Relaxed crystal structures

TiNiZn (I4mm), relaxed in r2SCAN:
{"group": "I4mm", "cell": {"a": 3.105, "c": 8.298}, "sites": [["Ti", "2a", 0, 0, 0], ["Ni", "2a", 0, 0, 0.3359], ["Zn", "2a", 0, 0, 0.682]]}

NiSiSe (P213), relaxed in r2SCAN:
{"group": "P2_13", "cell": {"a": 5.695}, "sites": [["Ni", "4a", 1.008, 1.008, 1.008], ["Se", "4a", 0.3751, 0.3751, 0.3751], ["Si", "4a", 0.6156, 0.6156, 0.6156]]}

ScNiAs (P63mc), no spin, relaxed in r2SCAN:
{"group": "P6_3mc", "cell": {"a": 4.028, "c": 6.587}, "sites": [["Sc", "2a", 0, 0, 0], ["Ni", "2b", "1/3", "2/3", 0.3277], ["As", "2b", "1/3", "2/3", 0.7254]]}

ScNiAs (P63mc), relaxed in r2SCAN:
{"group": "P6_3mc", "cell": {"a": 4.062, "c": 13.347}, "sites": [["Sc", "2b", "1/3", "2/3", 0.629], ["Sc", "2b", "1/3", "2/3", 0.8734], ["Ni", "2a", 0, 0, 0.8013], ["Ni", "2b", "1/3", "2/3", 0.0578], ["As", "2a", 0, 0, -0.0032], ["As", "2b", "1/3", "2/3", 0.2457]]}

ScNiAs (R3m), relaxed in r2SCAN:
{"group": "R3m", "cell": {"a": 4.051, "c": 29.903}, "sites": [["Sc", "3a", 0, 0, 0.3923], ["Sc", "3a", 0, 0, 0.5029], ["Sc", "3a", 0, 0, 0.611], ["Ni", "3a", 0, 0, 0.693], ["Ni", "3a", 0, 0, 0.134], ["Ni", "3a", 0, 0, 0.9114], ["As", "3a", 0, 0, -0.0007], ["As", "3a", 0, 0, 0.7772], ["As", "3a", 0, 0, 0.2199]]}

ScNiAs (R3m), no spin, relaxed in r2SCAN:
{"group": "R3m", "cell": {"a": 4.064, "c": 39.936}, "sites": [["Sc", "3a", 0, 0, 0.7113], ["Sc", "3a", 0, 0, 0.794], ["Sc", "3a", 0, 0, 0.8749], ["Sc", "3a", 0, 0, 0.292], ["Ni", "3a", 0, 0, 0.354], ["Ni", "3a", 0, 0, 0.1012], ["Ni", "3a", 0, 0, 0.5174], ["Ni", "3a", 0, 0, 0.9368], ["As", "3a", 0, 0, 0.0006], ["As", "3a", 0, 0, 0.4167], ["As", "3a", 0, 0, 0.1652], ["As", "3a", 0, 0, 0.5825]]}
